Relaxed structures: P42/mnm IrO2(110) on Fm-3m MgO(100)

4 cells of IrO2(110) on 9 of MgO(100), with [1-1-2] along [011]; the film is strained by −0.6% and −0.7% in the plane and +0.4% along its normal. The learned potential PET-MAD placed the film on the substrate, for up to three pairs of terminations. DFT then relaxed up to 6 Å on each side of the interface, with the rest of the substrate held and the rest of the film rigid, and the same atoms of each slab alone.

The strained slab of P42/mnm IrO2(110) alone (32 Ir and 64 O atoms), relaxed in r2SCAN+rVV10:
96
Lattice="8.8772 0 0 0 8.8772 0 0 0 25.6" pbc="T T F"
O 7.697 0.298 6.825
O 1.04 2.517 6.826
O 3.259 4.736 6.825
O 5.478 6.955 6.825
O 1.302 0.036 7.993
O 5.22 0.556 7.994
Ir 8.809 1.405 8
O 3.521 2.255 7.993
O 7.439 2.775 7.994
Ir 2.151 3.625 8.001
O 5.74 4.474 7.993
O 0.781 4.995 7.994
Ir 4.37 5.844 8
O 7.96 6.694 7.993
O 3.001 7.214 7.994
Ir 6.59 8.063 8.001
Ir 3.261 0.296 8.084
Ir 5.48 2.515 8.084
Ir 7.699 4.734 8.084
Ir 1.041 6.954 8.084
O 7.702 0.293 9.242
O 1.044 2.512 9.241
O 3.263 4.732 9.242
O 5.482 6.951 9.242
O 3.271 0.284 9.999
O 5.49 2.504 9.999
O 7.71 4.723 9.999
O 1.052 6.942 9.999
O 5.745 0.03 11.199
Ir 7.705 0.29 11.196
O 0.787 0.549 11.196
Ir 4.376 1.399 11.211
O 7.965 2.249 11.199
Ir 1.047 2.509 11.196
O 3.006 2.769 11.196
Ir 6.595 3.618 11.211
O 1.307 4.468 11.199
Ir 3.266 4.729 11.196
O 5.226 4.988 11.196
Ir 8.815 5.838 11.211
O 3.527 6.688 11.199
Ir 5.486 6.948 11.196
O 7.445 7.207 11.196
Ir 2.157 8.057 11.211
O 3.268 0.288 12.432
O 5.487 2.507 12.432
O 7.706 4.726 12.432
O 1.048 6.946 12.432
O 7.703 0.292 13.169
O 1.045 2.511 13.169
O 3.265 4.731 13.169
O 5.484 6.95 13.169
O 1.304 0.033 14.398
Ir 3.268 0.29 14.4
O 5.23 0.546 14.408
Ir 8.815 1.399 14.396
O 3.523 2.252 14.398
Ir 5.487 2.51 14.4
O 7.449 2.765 14.408
Ir 2.157 3.619 14.396
O 5.742 4.472 14.398
Ir 7.706 4.729 14.4
O 0.791 4.984 14.408
Ir 4.376 5.838 14.396
O 7.962 6.691 14.398
Ir 1.048 6.948 14.4
O 3.011 7.204 14.408
Ir 6.595 8.057 14.396
O 7.714 0.282 15.6
O 1.056 2.501 15.6
O 3.275 4.72 15.6
O 5.495 6.94 15.6
O 3.257 0.303 16.349
O 5.477 2.522 16.349
O 7.696 4.742 16.349
O 1.038 6.961 16.349
Ir 7.689 0.308 17.52
Ir 1.031 2.528 17.52
Ir 3.25 4.747 17.52
Ir 5.47 6.966 17.52
O 0.767 0.573 17.635
Ir 4.362 1.419 17.606
O 2.986 2.792 17.635
Ir 6.581 3.639 17.606
O 5.205 5.011 17.635
Ir 8.8 5.858 17.606
O 7.424 7.231 17.635
Ir 2.142 8.077 17.606
O 5.734 0.044 17.651
O 7.954 2.263 17.651
O 1.295 4.482 17.651
O 3.515 6.702 17.651
O 3.241 0.32 18.761
O 5.461 2.539 18.761
O 7.68 4.759 18.761
O 1.022 6.978 18.761
